Relaxed structures from a DFT study of MoO2Br2 adsorbed on Mo(110) precovered with 3.6 Br per nm²

They can include metastable forms and reference structures, such as a clean host or a free molecule. Learned potentials proposed many of the starting structures, and made any amorphous part.

A slab (Br6Mo65O2), relaxed in rev-vdW-DF2 with the first 32 atoms held:
73
Lattice="10.9074 0 0 -3.6358 10.2836 0 0 0 22.5" pbc="T T F"
Mo 0 0 6
Mo 2.727 0 6
Mo 5.454 0 6
Mo 8.181 0 6
Mo -0.909 2.571 6
Mo 1.818 2.571 6
Mo 4.545 2.571 6
Mo 7.272 2.571 6
Mo -1.818 5.142 6
Mo 0.909 5.142 6
Mo 3.636 5.142 6
Mo 6.363 5.142 6
Mo -2.727 7.713 6
Mo 0 7.713 6
Mo 2.727 7.713 6
Mo 5.454 7.713 6
Mo 0.909 1.285 8.226
Mo 3.636 1.285 8.226
Mo 6.363 1.285 8.226
Mo 9.089 1.285 8.226
Mo 0 3.856 8.226
Mo 2.727 3.856 8.226
Mo 5.454 3.856 8.226
Mo 8.181 3.856 8.226
Mo -0.909 6.427 8.226
Mo 1.818 6.427 8.226
Mo 4.545 6.427 8.226
Mo 7.272 6.427 8.226
Mo -1.818 8.998 8.226
Mo 0.909 8.998 8.226
Mo 3.636 8.998 8.226
Mo 6.363 8.998 8.226
Mo 4.565 2.611 10.427
Mo 9.997 2.558 10.447
Mo -1.783 5.127 10.444
Mo 3.627 5.155 10.414
Mo 4.522 10.274 10.419
Mo -0.002 0.023 10.473
Mo 5.454 0.007 10.45
Mo 1.809 2.585 10.491
Mo 7.281 2.567 10.474
Mo 0.915 5.138 10.473
Mo 6.379 5.146 10.482
Mo -0.011 7.691 10.49
Mo 2.735 7.717 10.454
Mo 5.445 7.727 10.482
Mo 8.176 7.69 10.455
Mo -0.917 10.27 10.476
Mo 9.111 1.233 12.589
Mo 3.659 1.329 12.573
Mo 6.431 1.305 12.643
Mo 5.387 3.928 12.562
Mo 8.167 3.876 12.649
Mo 1.971 6.32 12.594
Mo 7.397 6.379 12.615
Mo 4.517 6.456 12.642
Mo -1.843 9.016 12.626
Mo 3.56 9.036 12.648
Mo 6.257 8.996 12.595
Mo 2.764 3.781 12.708
Mo -0.039 3.86 12.663
Mo 0.967 8.946 12.698
Mo 0.863 1.242 12.794
Mo -0.939 6.485 12.763
O -0.535 8.192 14.01
O -2.452 10.125 14.283
Mo -0.479 10.243 14.514
Br 6.625 3.116 14.726
Br 0.611 5.508 14.739
Br 6.053 7.29 14.711
Br -0.723 2.216 14.775
Br 2.14 9.633 15.098
Br 3.116 2.536 15.19

A slab (Br6Mo65O2), relaxed in rev-vdW-DF2 with the first 32 atoms held:
73
Lattice="10.9074 0 0 -3.6358 10.2836 0 0 0 22.5" pbc="T T F"
Mo 0 0 6
Mo 2.727 0 6
Mo 5.454 0 6
Mo 8.181 0 6
Mo -0.909 2.571 6
Mo 1.818 2.571 6
Mo 4.545 2.571 6
Mo 7.272 2.571 6
Mo -1.818 5.142 6
Mo 0.909 5.142 6
Mo 3.636 5.142 6
Mo 6.363 5.142 6
Mo -2.727 7.713 6
Mo 0 7.713 6
Mo 2.727 7.713 6
Mo 5.454 7.713 6
Mo 0.909 1.285 8.226
Mo 3.636 1.285 8.226
Mo 6.363 1.285 8.226
Mo 9.089 1.285 8.226
Mo 0 3.856 8.226
Mo 2.727 3.856 8.226
Mo 5.454 3.856 8.226
Mo 8.181 3.856 8.226
Mo -0.909 6.427 8.226
Mo 1.818 6.427 8.226
Mo 4.545 6.427 8.226
Mo 7.272 6.427 8.226
Mo -1.818 8.998 8.226
Mo 0.909 8.998 8.226
Mo 3.636 8.998 8.226
Mo 6.363 8.998 8.226
Mo 4.547 2.605 10.408
Mo 3.639 5.145 10.427
Mo 8.177 7.703 10.415
Mo -0.002 0.009 10.476
Mo 5.456 0.016 10.458
Mo 1.809 2.587 10.483
Mo 7.275 2.576 10.455
Mo 9.996 2.557 10.453
Mo -1.798 5.119 10.475
Mo 0.918 5.141 10.467
Mo 6.367 5.144 10.474
Mo 0.003 7.686 10.476
Mo 2.742 7.726 10.479
Mo 5.444 7.725 10.49
Mo -0.914 10.28 10.459
Mo 4.533 10.267 10.461
Mo 6.368 1.258 12.608
Mo 9.016 1.326 12.589
Mo 3.64 1.357 12.581
Mo 5.445 3.896 12.573
Mo 1.92 6.326 12.597
Mo 7.333 6.379 12.582
Mo 4.515 6.471 12.636
Mo -1.847 8.947 12.557
Mo 0.844 1.26 12.748
Mo 2.758 3.816 12.68
Mo 8.194 3.841 12.654
Mo -0.014 3.852 12.676
Mo -0.906 6.477 12.734
Mo 0.944 8.977 12.702
Mo 3.595 9.03 12.695
Mo 6.397 8.979 12.697
O -0.565 8.211 14.014
O -2.775 9.949 14.091
Mo -0.727 10.254 14.467
Br 6.861 4.737 14.748
Br -0.719 2.215 14.779
Br 0.569 5.527 14.751
Br 4.92 8.056 14.801
Br 1.908 10.153 15.037
Br 3.069 2.582 15.138

A slab (Br6Mo65O2), relaxed in rev-vdW-DF2 with the first 32 atoms held:
73
Lattice="10.9074 0 0 -3.6358 10.2836 0 0 0 22.5" pbc="T T F"
Mo 0 0 6
Mo 2.727 0 6
Mo 5.454 0 6
Mo 8.181 0 6
Mo -0.909 2.571 6
Mo 1.818 2.571 6
Mo 4.545 2.571 6
Mo 7.272 2.571 6
Mo -1.818 5.142 6
Mo 0.909 5.142 6
Mo 3.636 5.142 6
Mo 6.363 5.142 6
Mo -2.727 7.713 6
Mo 0 7.713 6
Mo 2.727 7.713 6
Mo 5.454 7.713 6
Mo 0.909 1.285 8.226
Mo 3.636 1.285 8.226
Mo 6.363 1.285 8.226
Mo 9.089 1.285 8.226
Mo 0 3.856 8.226
Mo 2.727 3.856 8.226
Mo 5.454 3.856 8.226
Mo 8.181 3.856 8.226
Mo -0.909 6.427 8.226
Mo 1.818 6.427 8.226
Mo 4.545 6.427 8.226
Mo 7.272 6.427 8.226
Mo -1.818 8.998 8.226
Mo 0.909 8.998 8.226
Mo 3.636 8.998 8.226
Mo 6.363 8.998 8.226
Mo 10.891 -0.001 10.441
Mo 2.781 0.062 10.386
Mo 4.565 2.575 10.43
Mo 0.916 5.152 10.445
Mo 0.009 7.72 10.449
Mo 2.724 7.72 10.434
Mo 5.465 0.001 10.482
Mo 7.279 2.549 10.492
Mo 1.805 2.587 10.478
Mo 10 2.562 10.477
Mo -1.806 5.144 10.492
Mo 3.637 5.139 10.476
Mo 6.35 5.125 10.457
Mo 5.465 7.697 10.491
Mo 8.152 7.693 10.454
Mo 4.558 10.259 10.487
Mo -1.775 9.078 12.435
Mo 3.649 1.244 12.646
Mo 0.909 1.308 12.625
Mo 6.229 1.343 12.648
Mo 2.801 3.81 12.562
Mo 8.136 3.852 12.58
Mo 1.766 6.415 12.618
Mo 4.492 6.505 12.599
Mo 3.676 8.948 12.63
Mo 9.178 1.187 12.712
Mo 5.501 3.841 12.667
Mo 0.006 3.867 12.705
Mo 7.294 6.331 12.746
Mo -0.936 6.381 12.676
Mo 0.907 8.909 12.678
Mo 6.398 9.021 12.811
O -2.093 6.484 14.375
Mo -2.237 8.39 14.63
Br 7.402 0.253 14.735
Br 9.362 3.111 14.746
Br 1.714 4.775 14.74
O 6.863 8.787 14.75
Br 5.593 5.518 14.771
Br 1.978 0.913 14.987
Br 0.406 8.448 15.298

A slab (Br6Mo65O2), relaxed in rev-vdW-DF2 with the first 32 atoms held:
73
Lattice="10.9074 0 0 -3.6358 10.2836 0 0 0 22.5" pbc="T T F"
Mo 0 0 6
Mo 2.727 0 6
Mo 5.454 0 6
Mo 8.181 0 6
Mo -0.909 2.571 6
Mo 1.818 2.571 6
Mo 4.545 2.571 6
Mo 7.272 2.571 6
Mo -1.818 5.142 6
Mo 0.909 5.142 6
Mo 3.636 5.142 6
Mo 6.363 5.142 6
Mo -2.727 7.713 6
Mo 0 7.713 6
Mo 2.727 7.713 6
Mo 5.454 7.713 6
Mo 0.909 1.285 8.226
Mo 3.636 1.285 8.226
Mo 6.363 1.285 8.226
Mo 9.089 1.285 8.226
Mo 0 3.856 8.226
Mo 2.727 3.856 8.226
Mo 5.454 3.856 8.226
Mo 8.181 3.856 8.226
Mo -0.909 6.427 8.226
Mo 1.818 6.427 8.226
Mo 4.545 6.427 8.226
Mo 7.272 6.427 8.226
Mo -1.818 8.998 8.226
Mo 0.909 8.998 8.226
Mo 3.636 8.998 8.226
Mo 6.363 8.998 8.226
Mo 2.723 0.002 10.442
Mo 8.194 0.007 10.416
Mo 7.289 2.612 10.433
Mo -1.818 5.143 10.431
Mo 6.385 5.144 10.416
Mo 1.772 10.233 10.405
Mo 10.903 0.002 10.463
Mo -0.908 2.57 10.486
Mo 1.845 2.562 10.524
Mo 4.543 2.568 10.482
Mo 0.904 5.136 10.488
Mo 3.627 5.147 10.492
Mo -2.72 7.709 10.473
Mo 0.001 7.68 10.479
Mo 2.729 7.703 10.477
Mo 5.456 7.718 10.455
Mo 6.419 1.157 12.463
Mo 0.959 1.28 12.649
Mo -0.11 3.872 12.6
Mo -0.886 6.415 12.63
Mo 4.616 6.413 12.582
Mo 7.32 6.462 12.589
Mo 3.649 8.949 12.63
Mo -1.815 9.042 12.609
Mo 0.885 9.038 12.593
Mo 6.3 9.072 12.614
Mo 9.094 1.228 12.718
Mo 8.133 3.846 12.68
Mo 2.694 3.865 12.729
Mo 5.425 3.972 12.707
Mo 3.687 1.254 12.784
Mo 1.838 6.385 12.785
O 4.138 2.957 14.017
O 6.856 3.929 14.287
Mo 6.041 2.121 14.521
Br 7.592 8.145 14.715
Br 1.039 2.909 14.758
Br 3.604 7.367 14.783
Br 0.221 6.489 14.96
Br 4.374 0.059 15.141
Br 8.409 1.354 15.341

A slab (Br6Mo65O2), relaxed in rev-vdW-DF2 with the first 32 atoms held:
73
Lattice="10.9074 0 0 -3.6358 10.2836 0 0 0 22.5" pbc="T T F"
Mo 0 0 6
Mo 2.727 0 6
Mo 5.454 0 6
Mo 8.181 0 6
Mo -0.909 2.571 6
Mo 1.818 2.571 6
Mo 4.545 2.571 6
Mo 7.272 2.571 6
Mo -1.818 5.142 6
Mo 0.909 5.142 6
Mo 3.636 5.142 6
Mo 6.363 5.142 6
Mo -2.727 7.713 6
Mo 0 7.713 6
Mo 2.727 7.713 6
Mo 5.454 7.713 6
Mo 0.909 1.285 8.226
Mo 3.636 1.285 8.226
Mo 6.363 1.285 8.226
Mo 9.089 1.285 8.226
Mo 0 3.856 8.226
Mo 2.727 3.856 8.226
Mo 5.454 3.856 8.226
Mo 8.181 3.856 8.226
Mo -0.909 6.427 8.226
Mo 1.818 6.427 8.226
Mo 4.545 6.427 8.226
Mo 7.272 6.427 8.226
Mo -1.818 8.998 8.226
Mo 0.909 8.998 8.226
Mo 3.636 8.998 8.226
Mo 6.363 8.998 8.226
Mo 5.457 0.012 10.449
Mo 4.557 2.61 10.386
Mo 3.642 5.145 10.423
Mo -2.722 7.704 10.429
Mo 4.531 10.26 10.438
Mo 0.01 0.015 10.457
Mo 1.81 2.587 10.473
Mo 7.283 2.582 10.465
Mo 9.99 2.56 10.453
Mo -1.797 5.116 10.494
Mo 0.917 5.143 10.471
Mo 6.382 5.14 10.479
Mo -0.013 7.699 10.502
Mo 2.741 7.721 10.468
Mo 5.452 7.722 10.488
Mo -0.919 10.27 10.464
Mo 3.66 1.371 12.539
Mo 9.07 1.248 12.557
Mo 6.363 1.251 12.582
Mo 5.46 3.883 12.572
Mo 1.935 6.308 12.601
Mo 7.384 6.366 12.605
Mo 4.497 6.464 12.624
Mo 6.322 8.95 12.611
Mo 0.856 1.252 12.725
Mo 0.033 3.837 12.665
Mo 2.76 3.813 12.687
Mo 8.199 3.82 12.727
Mo 0.956 8.95 12.684
Mo -1.885 9.01 12.652
Mo 3.568 9.012 12.723
Mo -0.925 6.516 12.761
O -0.526 8.264 14.037
O -2.503 10.247 14.278
Mo 3.121 0.051 14.478
Br 9.624 2.579 14.748
Br 0.575 5.54 14.747
Br 6.732 4.786 14.754
Br 5.017 8.056 14.787
Br 2.154 10.165 14.99
Br 3.169 2.638 15.148

A slab (Br4Mo64), relaxed in rev-vdW-DF2 with the first 32 atoms held:
68
Lattice="10.9074 0 0 -3.6358 10.2836 0 0 0 22.5" pbc="T T F"
Mo 0 0 6
Mo 2.727 0 6
Mo 5.454 0 6
Mo 8.181 0 6
Mo -0.909 2.571 6
Mo 1.818 2.571 6
Mo 4.545 2.571 6
Mo 7.272 2.571 6
Mo -1.818 5.142 6
Mo 0.909 5.142 6
Mo 3.636 5.142 6
Mo 6.363 5.142 6
Mo -2.727 7.713 6
Mo 0 7.713 6
Mo 2.727 7.713 6
Mo 5.454 7.713 6
Mo 0.909 1.285 8.226
Mo 3.636 1.285 8.226
Mo 6.363 1.285 8.226
Mo 9.089 1.285 8.226
Mo 0 3.856 8.226
Mo 2.727 3.856 8.226
Mo 5.454 3.856 8.226
Mo 8.181 3.856 8.226
Mo -0.909 6.427 8.226
Mo 1.818 6.427 8.226
Mo 4.545 6.427 8.226
Mo 7.272 6.427 8.226
Mo -1.818 8.998 8.226
Mo 0.909 8.998 8.226
Mo 3.636 8.998 8.226
Mo 6.363 8.998 8.226
Mo 2.724 0.002 10.446
Mo 4.525 2.565 10.437
Mo 3.63 5.125 10.443
Mo -2.718 7.734 10.423
Mo 0.003 0.01 10.465
Mo 1.799 2.578 10.486
Mo 7.262 2.571 10.462
Mo 9.996 2.561 10.466
Mo -1.812 5.141 10.479
Mo 0.908 5.147 10.471
Mo 6.357 5.147 10.468
Mo 0.008 7.708 10.467
Mo 2.752 7.713 10.462
Mo 5.459 7.71 10.48
Mo 1.82 10.281 10.462
Mo 4.54 10.276 10.464
Mo 1.005 1.228 12.642
Mo 3.629 1.292 12.607
Mo 6.384 1.281 12.597
Mo 9.038 1.341 12.62
Mo 2.814 3.824 12.602
Mo 8.205 3.82 12.619
Mo 5.426 3.906 12.634
Mo 1.848 6.389 12.623
Mo 7.316 6.395 12.633
Mo -0.983 6.496 12.619
Mo 4.475 6.452 12.636
Mo 6.406 8.92 12.598
Mo -1.838 9.007 12.608
Mo 0.908 9.011 12.575
Mo 3.558 9.067 12.65
Mo -0.017 3.868 12.697
Br -0.348 1.979 14.74
Br 6.915 4.725 14.74
Br 0.348 5.682 14.728
Br 4.886 8.155 14.727
